Relaxed structures from a DFT study of interstitial O in a stack of amorphous HfO2 between W(110) electrodes

They can include metastable forms and reference structures, such as a clean host or a free molecule. Learned potentials proposed many of the starting structures, and made any amorphous part.

A periodic cell (Hf52O105W80), relaxed in r2SCAN:
237
Lattice="10.3903 0 0 -0.9665 10.9352 0 0.1414 0.2053 28.308" pbc="T T T"
W 7.957 0.448 0.003
W -0.817 10.85 0.004
W 5.211 1.183 0.14
W 2.598 1.864 0.11
W -0.073 2.643 0.13
W 4.943 3.926 0.065
W 7.404 5.915 0.083
W 7.112 8.65 0.074
W 4.51 9.422 0.088
W 1.856 10.104 0.1
W 6.439 2.218 2.249
W 6.158 4.946 2.228
W 3.507 5.656 2.216
W 0.84 6.332 2.17
W 8.6 6.991 2.236
W 5.905 7.681 2.23
W 3.244 8.352 2.241
W 0.586 9.055 2.194
W 8.34 9.73 2.232
W 3.998 0.171 2.308
W 1.333 0.863 2.282
W 9.055 1.527 2.261
W 3.77 2.919 2.28
W 1.084 3.595 2.262
W 8.824 4.269 2.274
W 5.679 10.411 2.274
W 7.862 0.514 4.495
W 5.197 1.193 4.512
W 2.529 1.886 4.511
W -0.113 2.551 4.509
W 7.612 3.244 4.505
W 4.963 3.919 4.497
W 2.29 4.621 4.469
W -0.359 5.286 4.485
W 7.364 5.974 4.46
W 4.71 6.646 4.473
W 2.036 7.352 4.476
W -0.614 8.031 4.462
W 7.123 8.709 4.463
W 4.462 9.387 4.481
W 1.789 10.085 4.497
W -0.846 10.762 4.506
W 3.945 0.183 6.735
W 3.74 2.895 6.749
W 1.112 3.57 6.745
W 8.83 4.256 6.696
W 3.492 5.638 6.729
W 0.841 6.34 6.704
W 8.548 6.991 6.671
W 5.898 7.652 6.68
W 3.209 8.369 6.709
W 8.318 9.745 6.728
W 5.674 10.412 6.673
W 1.318 0.859 6.793
W 9.048 1.539 6.775
W 6.424 2.203 6.788
W 6.176 4.913 6.775
W 0.592 9.057 6.755
W 4.517 9.415 8.8
W 5.195 1.134 8.891
W 2.283 4.704 8.861
W -0.398 5.283 8.867
W 7.35 5.867 8.882
W 4.633 6.729 8.87
W 9.622 7.899 8.853
W 7.074 8.724 8.855
W -0.042 2.657 8.999
W 4.828 3.869 8.969
W 2.05 7.369 9.029
W 1.798 10.099 9.022
W -0.812 10.78 8.951
W 7.83 0.443 9.067
W 7.74 3.186 9.147
W 2.574 1.819 9.172
O 5.666 5.473 10.185
O 4.361 2.172 10.506
O 8.209 8.412 10.6
O 1.784 8.747 10.71
O 1.124 2.315 10.838
O 8.01 0.409 11.11
O 7.571 2.993 11.11
O -0.738 10.847 11.26
Hf -0.243 8.807 11.375
Hf 3.78 9.104 11.52
Hf 9.398 1.855 11.583
Hf 0.505 5.226 11.645
Hf 6.052 1.674 11.763
Hf 6.903 9.379 11.991
O 5.531 7.882 12.114
O 2.412 5.362 12.212
Hf 5.481 5.788 12.185
O 5.081 10.48 12.228
Hf 1.938 0.911 12.253
O -0.043 7.006 12.355
O 9.739 3.74 12.548
O 7.32 5.65 12.528
O 2.571 10.58 12.457
O 5.478 3.693 12.612
O 3.063 8 13.121
O 8.775 8.795 13.078
O 7.599 1.86 13.285
O 0.084 1.404 13.416
O 2.453 2.487 13.415
Hf 7.695 3.926 13.575
O 0.518 10.203 13.645
O 5.095 1.476 13.745
O 7.043 10.271 13.821
O 0.508 5.328 14.048
Hf 2.467 6.191 14.041
O 4.576 5.629 14.103
Hf 9.572 7.138 14.334
Hf 2.318 9.478 14.251
Hf 4.245 3.224 14.397
Hf 0.668 3.325 14.44
Hf 9.004 10.494 14.429
Hf 6.609 0.561 14.705
O 8.233 5.71 14.849
O 1.165 7.719 14.76
O 9.07 3.324 15.048
O 6.29 3.583 15.105
O 2.505 4.364 15.134
O 4.216 10.018 15.125
O 9.046 8.798 15.625
O 3.438 7.199 15.89
O 6.076 8.054 15.938
O 8.617 0.235 15.953
O 3.516 2.039 16.029
Hf 5.381 6.15 15.982
O 0.814 0.683 16.148
O 1.888 9.571 16.29
O -0.268 6.473 16.396
O 6.399 1.318 16.631
O 0.514 3.603 16.577
Hf 9.063 4.806 16.559
O 4.514 4.373 16.659
Hf 4.23 8.895 16.849
Hf 1.335 7.579 16.963
Hf 7.554 9.105 16.994
Hf 2.669 0.634 17.144
O 6.978 5.25 17.057
Hf 6.206 3.259 17.198
Hf 9.682 1.351 17.274
Hf 2.537 4.013 17.284
O 8.367 2.974 17.606
O 2.029 5.883 17.87
O 5.787 9.701 17.88
O 3.411 10.624 17.883
O 5.054 6.755 18.006
O 2.042 2.295 18.211
O 7.815 7.667 18.3
O 8.341 10.508 18.307
O 2.952 8.217 18.449
O 0.362 8.22 18.537
Hf 6.087 0.551 18.642
O 5.117 2.318 18.666
O 8.958 5.343 18.783
Hf 6.699 6.053 19.042
O 3.557 4.389 19.148
O 1.206 11.02 19.171
O 9.941 1.679 19.359
O 6.718 4.048 19.442
Hf 3.375 6.413 19.533
Hf 9.403 7.334 19.615
Hf 8.865 3.484 19.711
Hf 2.657 9.751 19.769
O 7.514 1.168 19.875
O 0.619 3.798 19.943
Hf 1.555 1.887 20.162
Hf 4.842 3.514 20.426
O 4.241 10.848 20.354
Hf 8.125 10.874 20.377
O 5.179 5.987 20.503
O 9.047 9.049 20.65
O 7.542 6.852 20.804
O 3.408 2.093 20.962
O 3.878 8.244 20.971
O 2.307 5.925 21.099
O -0.241 6.518 21.252
O 0.556 0.378 21.4
O 1.543 9.336 21.42
O 6.497 9.681 21.37
O 8.996 4.271 21.48
Hf 0.836 4.817 21.693
Hf 5.736 7.745 21.742
O 6.11 2.504 21.831
Hf 6.457 0.52 22.106
O 8.564 1.116 22.183
O 1.296 2.77 22.255
O 4.194 4.077 22.371
Hf -0.291 9.286 22.355
O 4.358 0.214 22.734
Hf 8.503 5.915 22.665
Hf 2.968 9.199 22.944
O 6.457 6.193 23.047
Hf 10.294 1.428 23.11
Hf 3.422 2.169 23.102
O 9.216 7.746 23.283
Hf 5.923 4.086 23.439
O 4.787 8.419 23.412
O -0.006 5.287 23.615
O 7.897 4.092 23.722
O 1.092 8.791 23.839
O 9.152 10.44 23.798
O 1.994 0.994 24.15
O 5.667 10.97 24.172
O 5.159 2.372 24.303
O 10.143 2.565 24.736
O 2.771 3.543 24.725
O 2.146 6.506 24.785
Hf 0.243 7.058 24.798
O 3.055 9.646 24.947
O 8.631 6.147 25.134
O 5.445 4.906 25.208
O 6.934 8.542 25.258
Hf 9.083 4.149 25.441
Hf 4.966 9.275 25.434
Hf 3.47 5.354 25.643
Hf 1.161 10.212 25.605
Hf 6.417 1.523 25.692
Hf 6.676 6.546 25.75
Hf 8.315 9.984 25.706
Hf 1.532 2.383 25.848
O -0.381 8.797 25.921
O 4.696 7.192 25.961
O 0.458 0.394 26.24
O 8.162 0.628 26.235
O 7.519 3.183 26.168
O 2.92 0.905 26.674
O 0.46 4.172 26.679
O 4.55 10.945 26.71
O 0.534 6.887 27.004
W 7.742 3.421 28.235
W 4.799 6.964 28.193
W -0.495 8.309 28.174
W 2.537 4.712 28.294
W -0.244 5.473 28.277
W 2.194 7.531 28.274

A periodic cell (Hf52O105W80), relaxed in r2SCAN:
237
Lattice="10.3903 0 0 -0.9665 10.9352 0 0.1414 0.2053 28.308" pbc="T T T"
W -0.421 5.238 0.012
W 2.543 1.832 0.134
W -0.119 2.604 0.14
W 4.905 3.887 0.088
W 7.33 5.826 0.123
W 1.765 10.114 0.109
W 7.886 0.446 0.161
W 5.156 1.171 0.185
W 4.489 9.415 0.194
W 3.446 5.621 2.239
W 0.78 6.281 2.2
W 8.539 6.986 2.239
W 5.865 7.642 2.243
W 3.172 8.324 2.243
W 0.524 9.033 2.193
W 3.932 0.152 2.339
W 1.271 0.826 2.297
W 9.003 1.496 2.293
W 6.375 2.208 2.3
W 3.706 2.894 2.304
W 1.028 3.56 2.28
W 8.768 4.228 2.295
W 6.103 4.91 2.253
W 8.273 9.697 2.277
W 5.633 10.376 2.302
W 7.808 0.495 4.532
W 5.148 1.171 4.536
W 2.476 1.863 4.529
W -0.165 2.529 4.534
W 7.56 3.222 4.532
W 4.906 3.9 4.517
W 2.237 4.596 4.489
W -0.414 5.267 4.497
W 7.31 5.95 4.48
W 4.657 6.628 4.479
W 1.979 7.333 4.479
W -0.665 8.002 4.476
W 7.07 8.687 4.485
W 4.412 9.367 4.502
W 1.738 10.059 4.514
W -0.897 10.736 4.522
W 8.783 4.236 6.72
W 3.436 5.626 6.735
W 0.792 6.318 6.714
W 8.501 6.973 6.684
W 5.848 7.637 6.694
W 3.161 8.35 6.713
W 8.269 9.73 6.75
W 5.617 10.409 6.707
W 3.9 0.174 6.758
W 1.271 0.841 6.802
W 8.995 1.524 6.804
W 6.379 2.178 6.812
W 3.697 2.869 6.757
W 1.071 3.549 6.76
W 6.129 4.895 6.772
W 0.544 9.038 6.767
W 4.467 9.406 8.807
W 4.883 3.898 8.904
W 2.278 4.679 8.872
W 9.961 5.268 8.875
W 7.334 5.866 8.882
W 4.593 6.759 8.875
W 9.588 7.886 8.863
W 7.039 8.712 8.872
W 5.098 1.149 8.992
W -0.08 2.647 8.998
W 2.013 7.35 9.034
W 1.743 10.053 8.989
W -0.843 10.779 8.972
W 7.789 0.43 9.102
W 2.553 1.851 9.192
W 7.673 3.168 9.198
O 5.627 5.471 10.148
O 8.214 8.421 10.606
O 1.795 8.727 10.709
O 3.954 1.667 10.846
O 1.115 2.31 10.819
O 8.034 0.385 11.129
O 7.569 2.979 11.169
O -0.693 10.853 11.264
Hf -0.219 8.812 11.367
Hf 3.81 9.088 11.53
Hf 9.423 1.837 11.573
Hf 0.523 5.223 11.628
Hf 5.961 1.685 11.774
Hf 6.929 9.374 12.008
Hf 5.418 5.779 12.146
O 5.552 7.869 12.111
Hf 2.077 0.931 12.174
O 2.426 5.33 12.209
O -0.017 7.002 12.345
O 5.105 10.475 12.304
O 5.339 3.652 12.518
O 9.756 3.745 12.539
O 7.251 5.604 12.502
O 2.604 10.488 12.472
O 3.082 7.961 13.106
O 8.82 8.803 13.072
O 7.529 1.866 13.322
O 0.09 1.43 13.399
O 2.453 2.483 13.417
Hf 7.722 3.92 13.538
O 0.564 10.246 13.633
O 5.055 1.467 13.795
O 7.105 10.27 13.828
Hf 2.471 6.183 14.033
O 0.516 5.328 14.061
O 4.564 5.623 14.064
Hf 4.226 3.23 14.34
Hf 9.602 7.172 14.316
Hf 2.337 9.447 14.252
Hf 0.672 3.317 14.416
Hf 9.069 10.548 14.411
Hf 6.606 0.5 14.653
O 8.266 5.742 14.805
O 1.189 7.712 14.75
O 9.069 3.336 15.03
O 6.257 3.773 15.063
O 2.525 4.361 15.126
O 4.224 9.964 15.132
O 9.112 8.837 15.609
Hf 5.457 6.106 15.896
O 3.466 7.196 15.854
O 6.147 8.028 15.909
O 8.644 0.269 15.959
O 0.831 0.748 16.079
O 3.517 2.115 16.072
O 1.808 9.593 16.271
O -0.259 6.524 16.408
O 6.391 1.401 16.528
Hf 9.099 4.838 16.517
O 0.514 3.62 16.559
O 4.545 4.457 16.727
Hf 4.317 8.815 16.844
Hf 7.618 9.135 16.948
O 7.043 5.298 17.04
Hf 1.365 7.597 16.953
Hf 2.665 0.642 17.098
Hf 6.24 3.328 17.168
Hf 9.723 1.41 17.251
Hf 2.559 3.998 17.255
O 8.387 3.007 17.592
O 2.066 5.891 17.832
O 5.853 9.75 17.796
O 3.421 10.602 17.786
O 5.111 6.819 17.972
O 1.985 2.293 18.173
O 7.879 7.73 18.298
O 8.457 10.528 18.273
O 3.019 8.211 18.432
Hf 6.054 0.583 18.457
O 5.166 2.384 18.643
O 0.486 8.239 18.603
O 9.024 5.402 18.755
Hf 6.739 6.112 19.009
O 1.241 11.05 19.132
O 3.509 4.368 19.156
O 9.933 1.735 19.36
O 6.769 4.103 19.399
Hf 3.401 6.395 19.494
Hf 9.457 7.371 19.615
Hf 8.947 3.584 19.683
Hf 2.637 9.748 19.718
O 7.469 1.033 19.809
O 0.671 3.851 19.938
Hf 1.607 1.936 20.149
O 4.223 10.876 20.201
Hf 8.213 10.86 20.31
Hf 4.887 3.613 20.412
O 5.199 5.948 20.46
O 9.155 9.082 20.671
O 7.572 6.896 20.78
O 3.46 2.115 20.967
O 3.964 8.283 21.014
O 2.349 5.986 21.09
O -0.212 6.526 21.243
O 6.567 9.69 21.322
O 0.608 0.435 21.353
O 9.044 4.293 21.485
O 1.657 9.487 21.463
Hf 6.509 0.641 21.686
O 6.203 2.626 21.737
Hf 0.889 4.864 21.708
Hf 5.803 7.782 21.749
O 8.579 1.152 22.079
O 1.337 2.823 22.237
O 4.237 4.079 22.399
Hf -0.198 9.351 22.39
O 4.693 0.279 22.672
Hf 8.545 5.941 22.675
Hf 3.148 9.289 22.938
Hf 10.295 1.501 23.029
O 6.485 6.166 22.995
Hf 3.49 2.187 23.105
O 9.27 7.793 23.252
Hf 5.983 4.105 23.456
O 4.983 8.508 23.48
O 0.016 5.315 23.624
O 7.949 4.097 23.721
O 9.181 10.53 23.736
O 1.22 8.803 23.839
O 2.073 0.987 24.07
O 5.28 2.312 24.309
O 10.166 2.56 24.709
O 2.831 3.51 24.728
Hf 0.227 7.11 24.846
O 3.227 9.876 24.839
O 2.115 6.475 24.875
O 6.344 10.887 24.915
O 8.619 6.164 25.104
O 5.466 4.878 25.222
Hf 9.127 4.171 25.431
Hf 1.172 10.191 25.534
Hf 4.998 9.237 25.623
Hf 3.468 5.343 25.68
Hf 8.242 10.159 25.66
Hf 6.383 1.525 25.824
Hf 1.55 2.37 25.844
O 7.021 8.511 25.82
O -0.502 8.863 25.768
Hf 6.702 6.469 25.879
O 4.701 7.166 26.025
O 7.666 3.016 26.13
O 0.453 0.409 26.184
O 2.865 0.893 26.675
O 0.469 4.145 26.692
O 4.452 10.925 26.823
O 2.091 8.946 26.882
O 0.358 6.908 27.031
W 7.716 3.352 28.236
W 2.467 4.699 28.294
W 4.752 6.897 28.258
W 2.163 7.457 28.268
W 9.769 8.262 28.29
W 7.188 8.829 28.284
W -0.777 11.027 28.285

A periodic cell (Hf52O105W80), relaxed in r2SCAN:
237
Lattice="10.3903 0 0 -0.9665 10.9352 0 0.1414 0.2053 28.308" pbc="T T T"
W 4.873 3.943 0.029
W -0.115 2.634 0.137
W 7.358 5.858 0.127
W 1.776 10.066 0.107
W 7.843 0.451 0.158
W 5.191 1.13 0.168
W 2.48 1.81 0.167
W 4.424 9.402 0.155
W 6.107 4.929 2.246
W 3.455 5.638 2.23
W 0.793 6.32 2.169
W 8.551 6.994 2.23
W 5.869 7.661 2.224
W 0.524 9.043 2.192
W 8.29 9.695 2.241
W 3.939 0.158 2.339
W 1.269 0.839 2.288
W 9.007 1.503 2.295
W 6.377 2.225 2.286
W 3.72 2.901 2.274
W 1.028 3.583 2.282
W 8.785 4.25 2.294
W 3.189 8.337 2.26
W 5.633 10.388 2.303
W 7.815 0.501 4.515
W 5.15 1.184 4.525
W 2.479 1.877 4.525
W -0.157 2.538 4.53
W 7.565 3.233 4.525
W 4.912 3.914 4.504
W 2.245 4.609 4.473
W -0.406 5.28 4.493
W 7.32 5.964 4.466
W 4.667 6.639 4.472
W 1.985 7.346 4.477
W -0.659 8.015 4.468
W 7.077 8.698 4.473
W 4.416 9.375 4.496
W 1.738 10.075 4.51
W -0.893 10.743 4.522
W 3.705 2.882 6.748
W 8.789 4.248 6.713
W 3.442 5.636 6.727
W 0.801 6.329 6.708
W 8.507 6.986 6.677
W 5.857 7.649 6.685
W 3.169 8.361 6.707
W 8.274 9.741 6.74
W 5.626 10.422 6.702
W 3.906 0.185 6.75
W 1.279 0.853 6.796
W 9 1.535 6.802
W 6.387 2.187 6.802
W 1.076 3.56 6.757
W 6.135 4.906 6.765
W 0.551 9.048 6.763
W 4.474 9.417 8.8
W 4.893 3.907 8.896
W 2.284 4.689 8.864
W 9.961 5.276 8.871
W 7.337 5.872 8.877
W 4.597 6.768 8.87
W 9.59 7.895 8.855
W 7.041 8.719 8.865
W 5.104 1.162 8.987
W -0.074 2.658 8.994
W 2.02 7.355 9.027
W 1.75 10.061 8.98
W -0.834 10.787 8.965
W 7.795 0.438 9.096
W 2.558 1.861 9.189
W 7.678 3.173 9.197
O 5.629 5.479 10.143
O 8.213 8.435 10.6
O 1.796 8.731 10.701
O 3.949 1.664 10.847
O 1.12 2.314 10.818
O 8.046 0.376 11.123
O 7.571 2.975 11.168
O -0.677 10.856 11.259
Hf -0.217 8.811 11.362
Hf 3.811 9.084 11.524
Hf 9.428 1.834 11.57
Hf 0.527 5.222 11.624
Hf 5.959 1.683 11.776
Hf 6.928 9.373 12.012
Hf 5.413 5.776 12.144
O 5.551 7.866 12.107
Hf 2.086 0.931 12.173
O 2.432 5.333 12.205
O -0.018 7.001 12.339
O 5.107 10.473 12.295
O 5.34 3.647 12.523
O 9.758 3.742 12.532
O 7.247 5.601 12.496
O 2.606 10.483 12.468
O 3.084 7.959 13.104
O 8.825 8.805 13.07
O 7.529 1.858 13.318
O 0.087 1.427 13.402
O 2.455 2.479 13.419
Hf 7.717 3.915 13.531
O 0.571 10.251 13.643
O 5.054 1.461 13.8
O 7.103 10.262 13.837
O 0.519 5.326 14.048
Hf 2.472 6.18 14.031
O 4.564 5.617 14.067
Hf 9.601 7.165 14.312
Hf 2.341 9.444 14.252
Hf 4.23 3.227 14.35
Hf 0.67 3.315 14.406
Hf 9.073 10.543 14.418
Hf 6.611 0.503 14.661
O 1.188 7.711 14.748
O 8.262 5.738 14.797
O 9.066 3.339 15.019
O 6.262 3.747 15.062
O 2.521 4.355 15.123
O 4.227 9.966 15.136
O 9.106 8.825 15.61
Hf 5.445 6.11 15.903
O 3.465 7.191 15.856
O 6.137 8.027 15.912
O 8.65 0.271 15.964
O 0.837 0.705 16.094
O 3.499 2.104 16.085
O 1.84 9.572 16.283
O -0.257 6.504 16.395
O 6.39 1.386 16.543
O 0.511 3.598 16.549
Hf 9.089 4.828 16.509
O 4.54 4.437 16.715
Hf 4.298 8.819 16.85
Hf 7.61 9.13 16.946
O 7.037 5.292 17.032
Hf 1.36 7.581 16.951
Hf 2.668 0.62 17.117
Hf 6.237 3.317 17.169
Hf 2.55 3.969 17.248
Hf 9.739 1.399 17.263
O 8.391 2.994 17.589
O 2.066 5.874 17.819
O 5.844 9.738 17.806
O 3.423 10.592 17.82
O 5.098 6.805 17.97
O 1.953 2.266 18.174
O 7.871 7.72 18.289
O 8.447 10.52 18.282
Hf 6.06 0.573 18.478
O 3.008 8.202 18.456
O 5.154 2.367 18.638
O 0.46 8.225 18.582
O 9.018 5.393 18.754
Hf 6.731 6.104 19.006
O 3.489 4.343 19.147
O 1.25 11.032 19.161
O 9.926 1.722 19.375
O 6.758 4.093 19.376
Hf 3.393 6.372 19.481
Hf 9.445 7.366 19.613
Hf 8.938 3.574 19.68
O 7.468 1.02 19.831
Hf 2.654 9.735 19.76
O 0.665 3.837 19.936
Hf 1.603 1.918 20.16
O 4.226 10.882 20.236
Hf 8.203 10.853 20.318
Hf 4.877 3.591 20.398
O 5.19 5.936 20.453
O 9.15 9.076 20.672
O 7.564 6.896 20.769
O 3.456 2.086 20.982
O 3.951 8.283 21.047
O 2.343 5.976 21.08
O -0.216 6.526 21.245
O 6.565 9.688 21.333
O 0.602 0.426 21.373
O 9.037 4.294 21.478
O 1.654 9.462 21.499
Hf 6.5 0.633 21.731
O 6.214 2.617 21.68
Hf 0.885 4.854 21.695
Hf 5.798 7.79 21.755
O 8.57 1.15 22.103
O 1.329 2.812 22.245
O 4.232 4.068 22.378
Hf -0.211 9.351 22.396
O 4.678 0.209 22.744
Hf 8.551 5.945 22.668
Hf 10.286 1.494 23.042
O 6.501 6.183 22.981
Hf 3.121 9.242 23
Hf 3.495 2.184 23.117
O 9.253 7.794 23.262
Hf 5.995 4.114 23.409
O 4.983 8.511 23.496
O 0.034 5.318 23.616
O 7.961 4.097 23.721
O 9.182 10.525 23.755
O 1.163 8.8 23.873
O 2.094 0.986 24.131
O 5.343 2.293 24.183
O 10.192 2.57 24.717
O 2.866 3.504 24.733
Hf 0.246 7.095 24.82
O 2.15 6.49 24.855
O 6.365 10.879 24.885
O 3.136 9.683 24.977
O 8.639 6.162 25.105
O 5.483 4.901 25.153
Hf 9.14 4.169 25.433
Hf 5.014 9.229 25.642
Hf 1.139 10.186 25.619
Hf 3.501 5.347 25.673
Hf 8.218 10.17 25.658
Hf 6.386 1.567 25.794
Hf 1.574 2.373 25.846
O 7.037 8.506 25.833
Hf 6.719 6.464 25.867
O -0.495 8.834 25.87
O 4.73 7.157 26.005
O 0.428 0.416 26.186
O 7.687 3.049 26.163
O 2.855 0.878 26.729
O 0.49 4.172 26.703
O 4.473 10.947 26.763
O 5.06 2.689 26.949
O 0.467 6.904 26.994
W 4.744 6.894 28.235
W -0.541 8.328 28.163
W 7.792 3.367 28.281
W 2.463 4.698 28.29
W -0.282 5.477 28.288
W 2.14 7.516 28.268
W 7.188 8.839 28.268
W -0.802 11.062 28.281

A periodic cell (Hf52O105W80), relaxed in r2SCAN:
237
Lattice="10.3903 0 0 -0.9665 10.9352 0 0.1414 0.2053 28.308" pbc="T T T"
W 4.913 3.976 0.028
W 7.4 5.891 0.002
W 7.135 8.621 0.019
W 4.536 9.433 0.036
W 5.244 1.182 0.085
W 2.601 1.837 0.143
W -0.057 2.617 0.114
W 1.913 10.086 0.091
W 9.063 1.51 2.246
W 6.429 2.199 2.24
W 6.162 4.949 2.205
W 3.507 5.646 2.202
W 0.85 6.319 2.156
W 8.603 6.985 2.207
W 5.918 7.669 2.194
W 3.261 8.337 2.216
W 0.597 9.042 2.179
W 8.346 9.727 2.201
W 5.685 10.406 2.222
W 4.003 0.151 2.304
W 1.343 0.848 2.276
W 3.779 2.908 2.271
W 1.09 3.586 2.256
W 8.827 4.254 2.256
W 7.366 5.97 4.443
W -0.613 8.022 4.44
W 7.124 8.704 4.435
W 7.865 0.504 4.476
W 5.204 1.185 4.494
W 2.53 1.879 4.506
W -0.111 2.541 4.498
W 7.614 3.239 4.491
W 4.966 3.918 4.483
W 2.294 4.615 4.456
W -0.359 5.283 4.472
W 4.715 6.645 4.454
W 2.039 7.347 4.461
W 4.47 9.378 4.461
W 1.793 10.075 4.485
W -0.844 10.751 4.491
W 3.946 0.177 6.724
W 3.739 2.888 6.738
W 1.106 3.565 6.737
W 8.827 4.249 6.685
W 3.488 5.634 6.718
W 0.837 6.336 6.689
W 8.544 6.989 6.654
W 5.898 7.648 6.667
W 3.21 8.362 6.699
W 0.59 9.052 6.746
W 8.314 9.739 6.713
W 5.673 10.406 6.66
W 1.315 0.851 6.781
W 9.044 1.532 6.763
W 6.422 2.196 6.776
W 6.172 4.909 6.76
W 9.617 7.895 8.841
W 7.07 8.724 8.846
W 4.512 9.409 8.797
W 5.188 1.129 8.883
W 2.281 4.7 8.851
W -0.403 5.28 8.861
W 7.345 5.864 8.868
W 4.629 6.726 8.864
W -0.82 10.78 8.945
W -0.052 2.652 8.996
W 4.829 3.867 8.96
W 2.046 7.365 9.024
W 1.793 10.094 9.011
W 7.827 0.442 9.062
W 7.725 3.183 9.134
W 2.565 1.82 9.162
O 5.671 5.475 10.182
O 4.343 2.166 10.495
O 8.192 8.403 10.599
O 1.77 8.747 10.706
O 1.095 2.321 10.849
O 7.997 0.417 11.117
O 7.551 2.994 11.107
O -0.742 10.834 11.262
Hf -0.259 8.788 11.366
Hf 3.759 9.116 11.524
Hf 9.373 1.875 11.578
Hf 0.48 5.213 11.64
Hf 6.03 1.686 11.751
Hf 6.89 9.385 11.98
O 5.507 7.894 12.119
O 2.381 5.35 12.224
Hf 5.444 5.799 12.176
O 5.06 10.497 12.246
Hf 1.901 0.903 12.252
O -0.059 6.993 12.364
O 2.541 10.583 12.462
O 5.415 3.696 12.596
O 9.703 3.749 12.578
O 7.275 5.655 12.567
O 3.024 8.008 13.123
O 8.764 8.795 13.08
O 7.541 1.887 13.312
O 0.038 1.409 13.422
O 2.402 2.487 13.426
Hf 7.662 3.944 13.617
O 0.498 10.231 13.676
O 5.049 1.484 13.764
O 7.035 10.285 13.809
Hf 2.432 6.201 14.043
O 0.477 5.332 14.081
O 4.531 5.647 14.093
Hf 4.187 3.226 14.344
Hf 9.55 7.133 14.345
Hf 2.289 9.486 14.264
Hf 8.982 10.502 14.437
Hf 0.623 3.332 14.464
Hf 6.577 0.545 14.686
O 1.132 7.726 14.779
O 8.228 5.701 14.88
O 9.022 3.311 15.105
O 6.199 3.693 15.115
O 2.488 4.376 15.143
O 4.191 10.011 15.127
O 9.032 8.796 15.626
O 3.409 7.211 15.898
O 6.057 8.046 15.939
O 8.588 0.21 15.974
Hf 5.363 6.136 15.966
O 3.465 2.114 16.084
O 0.781 0.729 16.187
O 1.845 9.605 16.299
O -0.299 6.477 16.457
O 6.381 1.359 16.587
O 0.489 3.644 16.594
Hf 9.039 4.802 16.626
O 4.48 4.455 16.779
Hf 4.213 8.893 16.854
Hf 1.313 7.596 16.972
Hf 7.537 9.101 16.982
O 6.955 5.268 17.061
Hf 2.636 0.672 17.184
Hf 6.15 3.289 17.198
Hf 9.627 1.36 17.308
Hf 2.508 4.022 17.287
O 8.323 2.982 17.693
O 2.02 5.907 17.889
O 5.775 9.711 17.865
O 3.397 10.64 17.869
O 5.049 6.797 18.022
O 1.963 2.35 18.273
O 7.833 7.654 18.284
O 8.33 10.481 18.322
O 0.352 8.24 18.549
O 2.933 8.249 18.465
Hf 6.092 0.569 18.592
O 5.023 2.288 18.615
O 8.827 5.285 18.884
Hf 6.693 6.058 19.043
O 1.195 11.045 19.193
O 3.421 4.404 19.255
O 9.919 1.662 19.366
O 6.566 4.035 19.367
Hf 3.408 6.465 19.52
Hf 9.393 7.331 19.595
O 7.543 1.236 19.796
Hf 2.668 9.792 19.787
Hf 8.633 3.389 19.882
Hf 1.482 1.891 20.211
O 0.288 3.747 20.274
O 4.282 10.869 20.305
Hf 4.761 3.442 20.386
Hf 8.142 10.854 20.377
O 5.2 6.047 20.514
O 9.124 9.037 20.696
O 7.559 6.941 20.801
O 3.373 2.036 20.951
O 3.936 8.311 20.965
O -0.297 6.239 21.112
O 2.383 6.106 21.168
O 6.531 9.692 21.323
O 0.569 0.394 21.428
O 1.563 9.309 21.425
O 6.076 2.4 21.722
Hf 5.771 7.737 21.736
O 8.114 4.165 21.753
Hf 1.071 4.852 21.785
Hf 6.437 0.455 22.075
O 8.594 1.17 22.111
O 1.364 2.766 22.32
O 4.279 4.033 22.356
Hf -0.237 9.353 22.406
Hf 8.587 6.003 22.558
O 3.409 11.054 22.671
Hf 3.009 9.122 22.943
Hf 3.44 2.125 23.098
O 6.592 6.15 23.075
Hf 10.279 1.436 23.161
Hf 6.152 3.947 23.233
O 9.315 7.754 23.275
O 4.834 8.353 23.411
O 0.065 5.311 23.45
O 9.133 10.46 23.799
O 1.15 8.749 23.861
O 5.701 10.927 24.09
O 2.038 0.938 24.154
O 5.152 2.287 24.169
O 7.597 3.122 24.507
O 2.809 3.499 24.717
O 2.189 6.425 24.724
O 10.21 2.571 24.793
Hf 0.307 6.98 24.793
O 8.593 5.827 24.926
O 3.141 9.633 24.941
O 5.468 4.885 24.958
O 6.998 8.487 25.127
Hf 5.055 9.269 25.425
Hf 6.554 1.583 25.477
Hf 3.563 5.283 25.577
Hf 6.676 6.489 25.573
Hf 1.24 10.157 25.63
Hf 9.029 3.976 25.729
Hf 8.364 9.911 25.779
Hf 1.59 2.327 25.857
O 4.74 7.172 25.917
O -0.321 8.737 25.89
O 8.264 0.663 26.113
O 0.536 0.34 26.227
O 2.995 0.875 26.687
O 0.506 4.175 26.7
O 4.727 11.011 26.682
O 5.927 2.897 27.018
O 0.578 6.843 26.985
W 4.837 6.913 28.128
W 8.169 0.654 28.206
W -0.461 8.281 28.156
W 7.774 3.408 28.282
W 2.54 4.685 28.263
W -0.238 5.466 28.286
W 2.229 7.52 28.258
W -0.656 11.042 28.297
